Relaxed point defects in ScTiN2 (R-3m)

Each is one defect in a periodic cell, named by the atoms that it adds and removes. Nearby atoms may have rearranged, and its site needn't be the most stable one. Unless it was free, the lattice is the bulk crystal's, which may come from another functional.

Pd in place of one Sc atom (N50PdSc24Ti25), relaxed in r2SCAN:
100
Lattice="-7.6707 -4.4287 5.0513 0 8.8574 5.0513 -7.6707 4.4287 -5.0513" pbc="T T T"
Ti -9.182 3.556 -2.546
Ti -6.16 3.556 -2.546
Ti -7.671 6.174 -2.546
N -12.291 1.761 -1.327
N -9.218 1.768 -1.323
N -6.124 1.768 -1.323
N -3.05 1.761 -1.327
N -10.748 4.419 -1.323
N -7.671 4.429 -1.342
N -4.593 4.419 -1.323
N -9.201 7.099 -1.323
N -6.14 7.099 -1.323
N -7.671 9.764 -1.327
Sc -12.324 0 0
Sc -9.216 0 0
Sc -6.125 0 0
Sc -3.017 0 0
Pd 0 0 0
Sc -1.509 2.613 0
Sc -10.75 2.651 0.003
Sc -7.671 2.656 -0.005
Sc -4.592 2.651 0.003
Sc -9.206 5.315 -0.005
Sc -6.136 5.315 -0.005
Sc -3.063 5.304 0
Sc -7.671 7.984 0.003
Sc -4.608 7.982 0
Sc -6.162 10.673 0
N -10.745 0.886 1.331
N -7.671 0.889 1.323
N -4.596 0.886 1.331
N -12.276 3.537 1.331
N -9.201 3.545 1.328
N -6.14 3.545 1.328
N -3.066 3.537 1.331
N -10.736 6.199 1.323
N -7.671 6.196 1.328
N -4.605 6.199 1.323
N -9.201 8.862 1.331
N -6.14 8.862 1.331
N -13.717 0.938 1.457
N -1.625 0.938 1.457
N -7.671 11.41 1.457
Ti -10.738 -0.884 2.526
Ti -4.603 -0.884 2.526
Ti -7.671 -0.846 2.513
Ti -12.238 1.792 2.538
Ti -9.197 1.785 2.526
Ti -6.144 1.785 2.526
Ti -3.103 1.792 2.538
Ti -13.806 4.429 2.526
Ti -10.723 4.429 2.526
Ti -7.671 4.429 2.526
Ti -4.618 4.429 2.526
Ti -1.536 4.429 2.526
Ti -12.238 7.066 2.513
Ti -9.197 7.072 2.526
Ti -6.144 7.072 2.526
Ti -3.103 7.066 2.513
Ti -10.738 9.742 2.526
Ti -7.671 9.703 2.538
Ti -4.603 9.742 2.526
N -7.671 -2.553 3.595
N -13.717 7.919 3.595
N -1.625 7.919 3.595
N -9.201 -0.005 3.721
N -6.14 -0.005 3.721
N -10.736 2.659 3.728
N -7.671 2.661 3.723
N -4.605 2.659 3.728
N -12.276 5.32 3.721
N -9.201 5.312 3.723
N -6.14 5.312 3.723
N -3.066 5.32 3.721
N -10.745 7.971 3.721
N -7.671 7.968 3.728
N -4.596 7.971 3.721
Sc -7.671 0.874 5.049
Sc -10.75 6.206 5.049
Sc -4.592 6.206 5.049
Sc -6.162 -1.816 5.051
Sc -4.608 0.876 5.051
Sc -9.206 3.542 5.056
Sc -6.136 3.542 5.056
Sc -3.063 3.553 5.051
Sc -7.671 6.201 5.056
Sc -1.509 6.244 5.051
N -7.671 -0.907 6.379
N -9.201 1.759 6.374
N -6.14 1.759 6.374
N -10.748 4.438 6.374
N -7.671 4.429 6.394
N -4.593 4.438 6.374
N -12.291 7.096 6.379
N -9.218 7.089 6.374
N -6.124 7.089 6.374
N -3.05 7.096 6.379
Ti -7.671 2.684 7.597
Ti -9.182 5.301 7.597
Ti -6.16 5.301 7.597

Pd in place of one Ti atom (N50PdSc25Ti24, net moment 2 μB), relaxed in r2SCAN:
100
Lattice="-7.6707 -4.4287 5.0513 0 8.8574 5.0513 -7.6707 4.4287 -5.0513" pbc="T T T"
Ti -9.203 3.544 -2.518
Ti -6.138 3.544 -2.518
Ti -7.671 6.198 -2.518
N -12.278 1.769 -1.335
N -9.202 1.774 -1.328
N -6.139 1.774 -1.328
N -3.063 1.769 -1.335
N -10.736 4.43 -1.328
N -7.671 4.429 -1.306
N -4.605 4.43 -1.328
N -9.204 7.083 -1.328
N -6.137 7.083 -1.328
N -7.671 9.749 -1.335
Sc -12.283 0 0
Sc -9.206 0 0
Sc -6.135 0 0
Sc -3.058 0 0
Sc 0 0 0
Sc -10.764 2.643 -0.021
Sc -4.577 2.643 -0.021
Sc -1.529 2.648 0
Sc -7.671 2.661 0.023
Sc -9.201 5.312 0.023
Sc -6.14 5.312 0.023
Sc -3.068 5.313 0
Sc -7.671 8.001 -0.021
Sc -4.603 7.973 0
Sc -6.142 10.638 0
N -13.814 0.882 1.337
N -10.746 0.88 1.338
N -7.671 0.887 1.334
N -4.595 0.88 1.338
N -1.528 0.882 1.337
N -12.282 3.539 1.338
N -9.304 3.486 1.288
N -6.037 3.486 1.288
N -3.06 3.539 1.338
N -10.738 6.2 1.334
N -4.603 6.2 1.334
N -7.671 6.315 1.288
N -9.206 8.866 1.338
N -6.135 8.866 1.338
N -7.671 11.522 1.337
Ti -10.742 -0.891 2.526
Ti -7.671 -0.885 2.527
Ti -4.599 -0.891 2.526
Ti -12.273 1.772 2.524
Ti -9.21 1.763 2.526
Ti -6.132 1.763 2.526
Ti -3.069 1.772 2.524
Ti -13.813 4.429 2.526
Ti -10.749 4.429 2.526
Pd -7.671 4.429 2.526
Ti -4.593 4.429 2.526
Ti -1.528 4.429 2.526
Ti -12.273 7.086 2.527
Ti -9.21 7.094 2.526
Ti -6.132 7.094 2.526
Ti -3.069 7.086 2.527
Ti -10.742 9.748 2.526
Ti -7.671 9.743 2.524
Ti -4.599 9.748 2.526
N -7.671 -2.665 3.715
N -9.206 -0.009 3.713
N -6.135 -0.009 3.713
N -10.738 2.658 3.717
N -4.603 2.658 3.717
N -12.282 5.318 3.713
N -3.06 5.318 3.713
N -13.814 7.975 3.715
N -10.746 7.977 3.713
N -7.671 7.97 3.717
N -4.595 7.977 3.713
N -1.528 7.975 3.715
N -7.671 2.543 3.764
N -9.304 5.372 3.764
N -6.037 5.372 3.764
Sc -9.201 3.545 5.028
Sc -6.14 3.545 5.028
Sc -7.671 6.196 5.028
Sc -6.142 -1.78 5.051
Sc -7.671 0.857 5.073
Sc -4.603 0.884 5.051
Sc -3.068 3.544 5.051
Sc -10.764 6.215 5.073
Sc -4.577 6.215 5.073
Sc -1.529 6.209 5.051
N -7.671 -0.892 6.386
N -9.204 1.775 6.38
N -6.137 1.775 6.38
N -10.736 4.428 6.38
N -7.671 4.429 6.358
N -4.605 4.428 6.38
N -12.278 7.089 6.386
N -9.202 7.084 6.38
N -6.139 7.084 6.38
N -3.063 7.089 6.386
Ti -7.671 2.659 7.569
Ti -9.203 5.313 7.569
Ti -6.138 5.313 7.569

Pd in place of one N atom (N49PdSc25Ti25), relaxed in r2SCAN:
100
Lattice="-7.6707 -4.4287 5.0513 0 8.8574 5.0513 -7.6707 4.4287 -5.0513" pbc="T T T"
Sc -7.671 4.429 -4.983
Ti -9.442 3.406 -2.614
Ti -5.899 3.406 -2.614
Ti -7.671 6.474 -2.614
Pd -7.671 4.429 -1.458
N -12.284 1.765 -1.339
N -9.229 1.754 -1.335
N -6.112 1.754 -1.335
N -3.058 1.765 -1.339
N -10.767 4.416 -1.335
N -4.575 4.416 -1.335
N -9.208 7.116 -1.335
N -6.133 7.116 -1.335
N -7.671 9.755 -1.339
Sc -10.738 2.658 0.002
Sc -4.604 2.658 0.002
Sc -7.671 7.97 0.002
Sc -7.671 2.539 0.141
Sc -9.307 5.374 0.141
Sc -6.034 5.374 0.141
N -13.778 0.903 1.322
N -10.734 0.885 1.335
N -4.607 0.885 1.335
N -1.564 0.903 1.322
N -12.272 3.547 1.335
N -3.07 3.547 1.335
N -9.208 8.854 1.335
N -6.133 8.854 1.335
N -7.671 11.481 1.322
N -7.671 0.85 1.352
N -9.216 3.536 1.355
N -6.125 3.536 1.355
N -10.77 6.218 1.352
N -7.671 6.213 1.355
N -4.571 6.218 1.352
Ti -10.692 -0.884 2.527
Ti -7.671 -0.867 2.521
Ti -4.65 -0.884 2.527
Ti -12.299 1.757 2.517
Ti -9.231 1.778 2.543
Ti -6.11 1.778 2.543
Ti -3.043 1.757 2.517
Ti -10.747 4.403 2.543
Ti -7.671 4.429 2.54
Ti -4.595 4.403 2.543
Ti -13.782 4.469 2.527
Ti -1.56 4.469 2.527
Ti -12.257 7.077 2.521
Ti -9.187 7.106 2.543
Ti -6.155 7.106 2.543
Ti -3.085 7.077 2.521
Ti -10.761 9.701 2.527
Ti -4.581 9.701 2.527
Ti -7.671 9.773 2.517
N -7.671 -2.669 3.723
N -9.201 0.001 3.719
N -6.141 0.001 3.719
N -10.739 2.657 3.73
N -7.671 2.667 3.723
N -4.602 2.657 3.73
N -12.27 5.317 3.719
N -9.197 5.31 3.723
N -6.145 5.31 3.723
N -3.072 5.317 3.719
N -13.817 7.977 3.723
N -10.74 7.967 3.719
N -7.671 7.972 3.73
N -4.602 7.967 3.719
N -1.524 7.977 3.723
Sc -9.216 -1.768 5.027
Sc -6.125 -1.768 5.027
Sc -10.721 0.885 5.039
Sc -7.671 0.901 5.042
Sc -4.621 0.885 5.039
Sc -12.265 3.559 5.039
Sc -3.077 3.559 5.039
Sc -13.81 6.189 5.027
Sc -10.726 6.193 5.042
Sc -4.616 6.193 5.042
Sc -1.531 6.189 5.027
Sc -9.215 8.842 5.039
Sc -6.127 8.842 5.039
Sc -12.265 8.866 5.027
Sc -3.077 8.866 5.027
Sc -9.203 3.544 5.063
Sc -6.138 3.544 5.063
Sc -7.671 6.199 5.063
N -7.671 -0.822 6.333
N -12.218 7.054 6.333
N -3.124 7.054 6.333
N -9.203 1.789 6.384
N -6.139 1.789 6.384
N -10.723 4.422 6.384
N -7.671 4.429 6.391
N -4.618 4.422 6.384
N -9.191 7.076 6.384
N -6.15 7.076 6.384
Ti -7.671 2.669 7.586
Ti -9.194 5.308 7.586
Ti -6.147 5.308 7.586

Li in place of one Sc atom (LiN50Sc24Ti25), relaxed in r2SCAN:
100
Lattice="-7.6707 -4.4287 5.0513 0 8.8574 5.0513 -7.6707 4.4287 -5.0513" pbc="T T T"
Ti -9.175 3.56 -2.555
Ti -6.166 3.56 -2.555
Ti -7.671 6.166 -2.555
N -12.28 1.767 -1.331
N -9.206 1.77 -1.333
N -6.135 1.77 -1.333
N -3.061 1.767 -1.331
N -10.741 4.428 -1.333
N -7.671 4.429 -1.337
N -4.6 4.428 -1.333
N -9.206 7.088 -1.333
N -6.136 7.088 -1.333
N -7.671 9.751 -1.331
Sc -12.319 0 0
Sc -9.215 0 0
Sc -6.127 0 0
Sc -3.022 0 0
Li 0 0 0
Sc -1.511 2.617 0
Sc -10.746 2.653 0
Sc -7.671 2.655 -0.005
Sc -4.595 2.653 0
Sc -9.206 5.315 -0.005
Sc -6.135 5.315 -0.005
Sc -3.063 5.306 0
Sc -7.671 7.98 0
Sc -4.607 7.98 0
Sc -6.16 10.669 0
N -10.747 0.886 1.331
N -7.671 0.884 1.329
N -4.594 0.886 1.331
N -12.277 3.536 1.331
N -9.205 3.543 1.329
N -6.137 3.543 1.329
N -3.064 3.536 1.331
N -10.741 6.201 1.329
N -7.671 6.2 1.329
N -4.601 6.201 1.329
N -9.201 8.864 1.331
N -6.141 8.864 1.331
N -13.797 0.892 1.369
N -1.545 0.892 1.369
N -7.671 11.503 1.369
Ti -10.74 -0.888 2.526
Ti -7.671 -0.87 2.519
Ti -4.601 -0.888 2.526
Ti -12.259 1.78 2.532
Ti -9.202 1.777 2.526
Ti -6.14 1.777 2.526
Ti -3.082 1.78 2.532
Ti -13.81 4.429 2.526
Ti -10.733 4.429 2.526
Ti -7.671 4.429 2.526
Ti -4.608 4.429 2.526
Ti -1.531 4.429 2.526
Ti -12.259 7.078 2.519
Ti -9.202 7.081 2.526
Ti -6.14 7.081 2.526
Ti -3.082 7.078 2.519
Ti -10.74 9.745 2.526
Ti -7.671 9.727 2.532
Ti -4.601 9.745 2.526
N -7.671 -2.645 3.683
N -9.201 -0.007 3.72
N -6.141 -0.007 3.72
N -10.741 2.656 3.722
N -7.671 2.657 3.722
N -4.601 2.656 3.722
N -12.277 5.322 3.72
N -9.205 5.314 3.722
N -6.137 5.314 3.722
N -3.064 5.322 3.72
N -13.797 7.966 3.683
N -10.747 7.972 3.72
N -7.671 7.974 3.722
N -4.594 7.972 3.72
N -1.545 7.966 3.683
Sc -6.16 -1.811 5.051
Sc -7.671 0.877 5.052
Sc -4.607 0.877 5.051
Sc -9.206 3.542 5.057
Sc -6.135 3.542 5.057
Sc -3.063 3.551 5.051
Sc -10.746 6.204 5.052
Sc -7.671 6.202 5.057
Sc -4.595 6.204 5.052
Sc -1.511 6.24 5.051
N -7.671 -0.894 6.382
N -9.206 1.769 6.385
N -6.136 1.769 6.385
N -10.741 4.429 6.385
N -7.671 4.429 6.389
N -4.6 4.429 6.385
N -12.28 7.09 6.382
N -9.206 7.088 6.385
N -6.135 7.088 6.385
N -3.061 7.09 6.382
Ti -7.671 2.691 7.607
Ti -9.175 5.297 7.607
Ti -6.166 5.297 7.607

Li in place of one Ti atom (LiN50Sc25Ti24), relaxed in r2SCAN:
100
Lattice="-7.6707 -4.4287 5.0513 0 8.8574 5.0513 -7.6707 4.4287 -5.0513" pbc="T T T"
Ti -9.202 3.545 -2.513
Ti -6.139 3.545 -2.513
Ti -7.671 6.197 -2.513
N -12.278 1.769 -1.338
N -9.204 1.771 -1.329
N -6.138 1.771 -1.329
N -3.064 1.769 -1.338
N -10.739 4.43 -1.329
N -7.671 4.429 -1.315
N -4.603 4.43 -1.329
N -9.206 7.085 -1.329
N -6.135 7.085 -1.329
N -7.671 9.749 -1.338
Sc -12.283 0 0
Sc -9.207 0 0
Sc -6.134 0 0
Sc -3.059 0 0
Sc 0 0 0
Sc -10.756 2.648 -0.009
Sc -4.586 2.648 -0.009
Sc -1.529 2.649 0
Sc -7.671 2.673 0.038
Sc -9.192 5.307 0.038
Sc -6.15 5.307 0.038
Sc -3.067 5.313 0
Sc -7.671 7.991 -0.009
Sc -4.604 7.974 0
Sc -6.141 10.637 0
N -13.811 0.884 1.338
N -10.747 0.881 1.337
N -7.671 0.889 1.333
N -4.595 0.881 1.337
N -1.53 0.884 1.338
N -12.281 3.539 1.337
N -9.272 3.504 1.311
N -6.07 3.504 1.311
N -3.061 3.539 1.337
N -10.736 6.198 1.333
N -4.606 6.198 1.333
N -7.671 6.278 1.311
N -9.205 8.866 1.337
N -6.137 8.866 1.337
N -7.671 11.519 1.338
Ti -10.738 -0.884 2.526
Ti -7.671 -0.881 2.527
Ti -4.603 -0.884 2.526
Ti -12.269 1.774 2.524
Ti -9.18 1.815 2.526
Ti -6.162 1.815 2.526
Ti -3.073 1.774 2.524
Ti -13.805 4.429 2.526
Ti -10.688 4.429 2.526
Li -7.671 4.429 2.526
Ti -4.653 4.429 2.526
Ti -1.536 4.429 2.526
Ti -9.18 7.042 2.526
Ti -6.162 7.042 2.526
Ti -12.269 7.083 2.527
Ti -3.073 7.083 2.527
Ti -10.738 9.741 2.526
Ti -7.671 9.738 2.524
Ti -4.603 9.741 2.526
N -7.671 -2.662 3.714
N -9.205 -0.009 3.714
N -6.137 -0.009 3.714
N -7.671 2.58 3.74
N -10.736 2.659 3.718
N -4.606 2.659 3.718
N -12.281 5.319 3.714
N -3.061 5.319 3.714
N -9.272 5.353 3.74
N -6.07 5.353 3.74
N -13.811 7.974 3.714
N -10.747 7.976 3.714
N -7.671 7.968 3.718
N -4.595 7.976 3.714
N -1.53 7.974 3.714
Sc -9.192 3.551 5.014
Sc -6.15 3.551 5.014
Sc -7.671 6.185 5.014
Sc -6.141 -1.78 5.051
Sc -7.671 0.866 5.06
Sc -4.604 0.884 5.051
Sc -3.067 3.545 5.051
Sc -10.756 6.21 5.06
Sc -4.586 6.21 5.06
Sc -1.529 6.209 5.051
N -7.671 -0.891 6.389
N -9.206 1.772 6.381
N -6.135 1.772 6.381
N -10.739 4.427 6.381
N -7.671 4.429 6.366
N -4.603 4.427 6.381
N -12.278 7.089 6.389
N -9.204 7.087 6.381
N -6.138 7.087 6.381
N -3.064 7.089 6.389
Ti -7.671 2.66 7.565
Ti -9.202 5.313 7.565
Ti -6.139 5.313 7.565

Li in place of one N atom (LiN49Sc25Ti25), relaxed in r2SCAN:
100
Lattice="-7.6707 -4.4287 5.0513 0 8.8574 5.0513 -7.6707 4.4287 -5.0513" pbc="T T T"
Li -7.671 4.429 -2.861
Ti -9.49 3.378 -2.507
Ti -5.852 3.378 -2.507
Ti -7.671 6.529 -2.507
N -12.298 1.757 -1.311
N -9.228 1.763 -1.302
N -6.114 1.763 -1.302
N -3.043 1.757 -1.311
N -10.758 4.413 -1.302
N -4.583 4.413 -1.302
N -9.201 7.11 -1.302
N -6.14 7.11 -1.302
N -7.671 9.772 -1.311
Sc -12.271 0.003 0.008
Sc -3.07 0.003 0.008
Sc -10.755 2.648 0.042
Sc -4.587 2.648 0.042
Sc -13.804 2.658 0.008
Sc -1.537 2.658 0.008
Sc -7.671 7.99 0.042
Sc -9.204 10.626 0.008
Sc -6.138 10.626 0.008
Sc -7.671 2.604 0.064
Sc -9.251 5.341 0.064
Sc -6.091 5.341 0.064
N -7.671 0.886 1.338
N -9.206 3.542 1.336
N -6.136 3.542 1.336
N -10.739 6.2 1.338
N -7.671 6.201 1.336
N -4.603 6.2 1.338
N -13.839 0.867 1.403
N -10.742 0.879 1.355
N -4.599 0.879 1.355
N -1.502 0.867 1.403
N -12.281 3.544 1.355
N -3.061 3.544 1.355
N -9.209 8.864 1.355
N -6.132 8.864 1.355
N -7.671 11.551 1.403
Ti -7.671 -0.875 2.535
Ti -12.286 1.764 2.542
Ti -9.211 1.779 2.539
Ti -6.13 1.779 2.539
Ti -3.056 1.764 2.542
Ti -10.736 4.42 2.539
Ti -7.671 4.429 2.519
Ti -4.605 4.42 2.539
Ti -12.264 7.08 2.535
Ti -9.196 7.088 2.539
Ti -6.146 7.088 2.539
Ti -3.078 7.08 2.535
Ti -7.671 9.757 2.542
Ti -10.684 -0.891 2.551
Ti -4.657 -0.891 2.551
Ti -13.785 4.479 2.551
Ti -1.557 4.479 2.551
Ti -10.771 9.698 2.551
Ti -4.57 9.698 2.551
N -7.671 -2.654 3.728
N -9.196 0.002 3.735
N -6.145 0.002 3.735
N -10.741 2.656 3.738
N -7.671 2.665 3.723
N -4.601 2.656 3.738
N -12.267 5.321 3.735
N -9.198 5.311 3.723
N -6.143 5.311 3.723
N -3.074 5.321 3.735
N -13.805 7.97 3.728
N -10.741 7.963 3.735
N -7.671 7.973 3.738
N -4.6 7.963 3.735
N -1.537 7.97 3.728
Sc -10.73 0.884 5.058
Sc -7.671 0.893 5.058
Sc -4.612 0.884 5.058
Sc -9.206 3.542 5.06
Sc -6.135 3.542 5.06
Sc -12.27 3.552 5.058
Sc -3.072 3.552 5.058
Sc -10.733 6.197 5.058
Sc -7.671 6.201 5.06
Sc -4.608 6.197 5.058
Sc -9.211 8.85 5.058
Sc -6.13 8.85 5.058
N -7.671 -0.828 6.369
N -9.205 1.787 6.39
N -6.136 1.787 6.39
N -10.726 4.421 6.39
N -7.671 4.429 6.39
N -4.616 4.421 6.39
N -12.223 7.057 6.369
N -9.191 7.078 6.39
N -6.15 7.078 6.39
N -3.119 7.057 6.369
Ti -7.671 2.655 7.578
Ti -9.207 5.316 7.578
Ti -6.134 5.316 7.578
Sc -7.671 4.429 10.006

Ca in place of one Sc atom (CaN50Sc24Ti25), relaxed in r2SCAN:
100
Lattice="-7.6707 -4.4287 5.0513 0 8.8574 5.0513 -7.6707 4.4287 -5.0513" pbc="T T T"
Ti -9.209 3.541 -2.514
Ti -6.132 3.541 -2.514
Ti -7.671 6.205 -2.514
N -12.275 1.771 -1.333
N -9.209 1.771 -1.326
N -6.133 1.771 -1.326
N -3.067 1.771 -1.333
N -10.742 4.426 -1.326
N -7.671 4.429 -1.327
N -4.6 4.426 -1.326
N -9.203 7.09 -1.326
N -6.138 7.09 -1.326
N -7.671 9.745 -1.333
Sc -12.271 0 0
Sc -9.206 0 0
Sc -6.135 0 0
Sc -3.071 0 0
Ca 0 0 0
Sc -10.742 2.655 0.006
Sc -7.671 2.658 0.002
Sc -4.599 2.655 0.006
Sc -1.535 2.659 0
Sc -9.204 5.314 0.002
Sc -6.137 5.314 0.002
Sc -3.068 5.313 0
Sc -7.671 7.975 0.006
Sc -4.603 7.973 0
Sc -6.135 10.627 0
N -10.738 0.887 1.333
N -7.671 0.89 1.328
N -4.603 0.887 1.333
N -12.272 3.543 1.333
N -9.204 3.544 1.334
N -6.138 3.544 1.334
N -3.07 3.543 1.333
N -10.735 6.198 1.328
N -7.671 6.199 1.334
N -4.606 6.198 1.328
N -9.205 8.856 1.333
N -6.137 8.856 1.333
N -13.754 0.917 1.392
N -1.588 0.917 1.392
N -7.671 11.453 1.392
Ti -10.74 -0.887 2.526
Ti -7.671 -0.878 2.519
Ti -4.602 -0.887 2.526
Ti -12.267 1.775 2.532
Ti -9.203 1.774 2.526
Ti -6.138 1.774 2.526
Ti -3.075 1.775 2.532
Ti -13.808 4.429 2.526
Ti -10.736 4.429 2.526
Ti -7.671 4.429 2.526
Ti -4.605 4.429 2.526
Ti -1.533 4.429 2.526
Ti -12.267 7.082 2.519
Ti -9.203 7.083 2.526
Ti -6.138 7.083 2.526
Ti -3.075 7.082 2.519
Ti -10.74 9.744 2.526
Ti -7.671 9.735 2.532
Ti -4.602 9.744 2.526
N -7.671 -2.595 3.659
N -9.205 0.001 3.718
N -6.137 0.001 3.718
N -10.735 2.66 3.723
N -7.671 2.658 3.718
N -4.606 2.66 3.723
N -12.272 5.314 3.718
N -9.204 5.314 3.718
N -6.138 5.314 3.718
N -3.07 5.314 3.718
N -13.754 7.941 3.659
N -1.588 7.941 3.659
N -10.738 7.971 3.718
N -7.671 7.967 3.723
N -4.603 7.971 3.718
Sc -7.671 0.882 5.046
Sc -9.204 3.543 5.049
Sc -6.137 3.543 5.049
Sc -10.742 6.202 5.046
Sc -7.671 6.2 5.049
Sc -4.599 6.202 5.046
Sc -6.135 -1.769 5.051
Sc -4.603 0.885 5.051
Sc -3.068 3.544 5.051
Sc -1.535 6.198 5.051
N -7.671 -0.888 6.384
N -9.203 1.768 6.377
N -6.138 1.768 6.377
N -10.742 4.432 6.377
N -7.671 4.429 6.378
N -4.6 4.432 6.377
N -12.275 7.087 6.384
N -9.209 7.087 6.377
N -6.133 7.087 6.377
N -3.067 7.087 6.384
Ti -7.671 2.652 7.565
Ti -9.209 5.317 7.565
Ti -6.132 5.317 7.565

Ca in place of one Ti atom (CaN50Sc25Ti24), relaxed in r2SCAN:
100
Lattice="-7.6707 -4.4287 5.0513 0 8.8574 5.0513 -7.6707 4.4287 -5.0513" pbc="T T T"
Ti -9.202 3.544 -2.521
Ti -6.139 3.544 -2.521
Ti -7.671 6.197 -2.521
N -12.284 1.765 -1.34
N -9.206 1.77 -1.334
N -6.136 1.77 -1.334
N -3.058 1.765 -1.34
N -10.741 4.429 -1.334
N -7.671 4.429 -1.323
N -4.6 4.429 -1.334
N -9.206 7.088 -1.334
N -6.135 7.088 -1.334
N -7.671 9.755 -1.34
Sc -12.283 0 0
Sc -9.208 0 0
Sc -6.134 0 0
Sc -3.058 0 0
Sc 0 0 0
Sc -10.763 2.643 -0.017
Sc -7.671 2.649 -0.001
Sc -4.578 2.643 -0.017
Sc -1.529 2.649 0
Sc -9.212 5.319 -0.001
Sc -6.129 5.319 -0.001
Sc -3.067 5.312 0
Sc -7.671 8 -0.017
Sc -4.604 7.974 0
Sc -6.142 10.637 0
N -13.812 0.883 1.335
N -10.748 0.876 1.336
N -7.671 0.877 1.331
N -4.593 0.876 1.336
N -1.529 0.883 1.335
N -12.286 3.54 1.336
N -9.31 3.482 1.275
N -6.031 3.482 1.275
N -3.056 3.54 1.336
N -10.747 6.205 1.331
N -4.595 6.205 1.331
N -7.671 6.322 1.275
N -9.208 8.87 1.336
N -6.133 8.87 1.336
N -7.671 11.521 1.335
Ti -10.741 -0.89 2.526
Ti -7.671 -0.885 2.527
Ti -4.6 -0.89 2.526
Ti -12.273 1.772 2.524
Ti -9.213 1.757 2.526
Ti -6.128 1.757 2.526
Ti -3.069 1.772 2.524
Ti -13.812 4.429 2.526
Ti -10.756 4.429 2.526
Ca -7.671 4.429 2.526
Ti -4.586 4.429 2.526
Ti -1.529 4.429 2.526
Ti -12.273 7.086 2.527
Ti -9.213 7.101 2.526
Ti -6.128 7.101 2.526
Ti -3.069 7.086 2.527
Ti -10.741 9.747 2.526
Ti -7.671 9.743 2.524
Ti -4.6 9.747 2.526
N -7.671 -2.663 3.716
N -9.208 -0.013 3.715
N -6.133 -0.013 3.715
N -10.747 2.653 3.72
N -4.595 2.653 3.72
N -12.286 5.318 3.715
N -3.056 5.318 3.715
N -13.812 7.975 3.716
N -10.748 7.981 3.715
N -7.671 7.981 3.72
N -4.593 7.981 3.715
N -1.529 7.975 3.716
N -7.671 2.536 3.777
N -9.31 5.375 3.777
N -6.031 5.375 3.777
Sc -6.142 -1.78 5.051
Sc -7.671 0.858 5.068
Sc -4.604 0.883 5.051
Sc -9.212 3.539 5.053
Sc -6.129 3.539 5.053
Sc -3.067 3.545 5.051
Sc -10.763 6.214 5.068
Sc -7.671 6.209 5.053
Sc -4.578 6.214 5.068
Sc -1.529 6.209 5.051
N -7.671 -0.898 6.391
N -9.206 1.77 6.385
N -6.135 1.77 6.385
N -10.741 4.429 6.385
N -7.671 4.429 6.374
N -4.6 4.429 6.385
N -12.284 7.092 6.391
N -9.206 7.088 6.385
N -6.136 7.088 6.385
N -3.058 7.092 6.391
Ti -7.671 2.66 7.573
Ti -9.202 5.313 7.573
Ti -6.139 5.313 7.573

Ca in place of one N atom (CaN49Sc25Ti25), relaxed in r2SCAN:
100
Lattice="-7.6707 -4.4287 5.0513 0 8.8574 5.0513 -7.6707 4.4287 -5.0513" pbc="T T T"
Ti -9.589 3.321 -2.588
Ti -5.753 3.321 -2.588
Ti -7.671 6.643 -2.588
Ca -7.671 4.429 -2.151
N -12.297 1.758 -1.321
N -9.228 1.754 -1.31
N -6.113 1.754 -1.31
N -3.045 1.758 -1.321
N -10.766 4.417 -1.31
N -4.576 4.417 -1.31
N -9.208 7.115 -1.31
N -6.133 7.115 -1.31
N -7.671 9.771 -1.321
Sc -10.746 2.653 0.032
Sc -4.595 2.653 0.032
Sc -7.671 7.98 0.032
Sc -7.671 2.572 0.132
Sc -9.279 5.357 0.132
Sc -6.063 5.357 0.132
N -10.738 0.882 1.345
N -4.604 0.882 1.345
N -12.276 3.546 1.345
N -3.066 3.546 1.345
N -9.209 8.858 1.345
N -6.132 8.858 1.345
N -13.809 0.885 1.37
N -7.671 0.87 1.353
N -1.533 0.885 1.37
N -9.221 3.534 1.36
N -6.121 3.534 1.36
N -10.753 6.208 1.353
N -7.671 6.218 1.36
N -4.589 6.208 1.353
N -7.671 11.516 1.37
Ti -10.682 -0.892 2.539
Ti -7.671 -0.879 2.529
Ti -4.66 -0.892 2.539
Ti -12.296 1.758 2.531
Ti -9.225 1.779 2.543
Ti -6.117 1.779 2.543
Ti -3.045 1.758 2.531
Ti -10.742 4.408 2.543
Ti -7.671 4.429 2.535
Ti -4.599 4.408 2.543
Ti -13.784 4.481 2.539
Ti -1.557 4.481 2.539
Ti -12.268 7.083 2.529
Ti -9.188 7.099 2.543
Ti -6.153 7.099 2.543
Ti -3.074 7.083 2.529
Ti -10.773 9.697 2.539
Ti -4.569 9.697 2.539
Ti -7.671 9.77 2.531
N -7.671 -2.657 3.731
N -9.193 0.008 3.725
N -6.148 0.008 3.725
N -10.745 2.654 3.735
N -7.671 2.672 3.722
N -4.597 2.654 3.735
N -12.261 5.321 3.725
N -9.192 5.307 3.722
N -6.149 5.307 3.722
N -3.081 5.321 3.725
N -13.807 7.972 3.731
N -10.738 7.958 3.725
N -7.671 7.978 3.735
N -4.603 7.958 3.725
N -1.534 7.972 3.731
Sc -9.218 -1.76 5.03
Sc -6.124 -1.76 5.03
Sc -10.728 0.885 5.049
Sc -7.671 0.915 5.042
Sc -4.613 0.885 5.049
Sc -12.268 3.553 5.049
Sc -3.073 3.553 5.049
Sc -13.804 6.183 5.03
Sc -10.714 6.186 5.042
Sc -4.628 6.186 5.042
Sc -1.538 6.183 5.03
Sc -9.211 8.848 5.049
Sc -6.131 8.848 5.049
Sc -12.257 8.863 5.03
Sc -3.085 8.863 5.03
Sc -9.203 3.544 5.061
Sc -6.138 3.544 5.061
Sc -7.671 6.198 5.061
N -7.671 -0.763 6.315
N -12.167 7.024 6.315
N -3.175 7.024 6.315
N -9.21 1.797 6.386
N -6.131 1.797 6.386
N -10.72 4.411 6.386
N -7.671 4.429 6.39
N -4.622 4.411 6.386
N -9.18 7.078 6.386
N -6.161 7.078 6.386
Ti -7.671 2.675 7.583
Ti -9.19 5.306 7.583
Ti -6.152 5.306 7.583
Sc -7.671 4.429 10.079
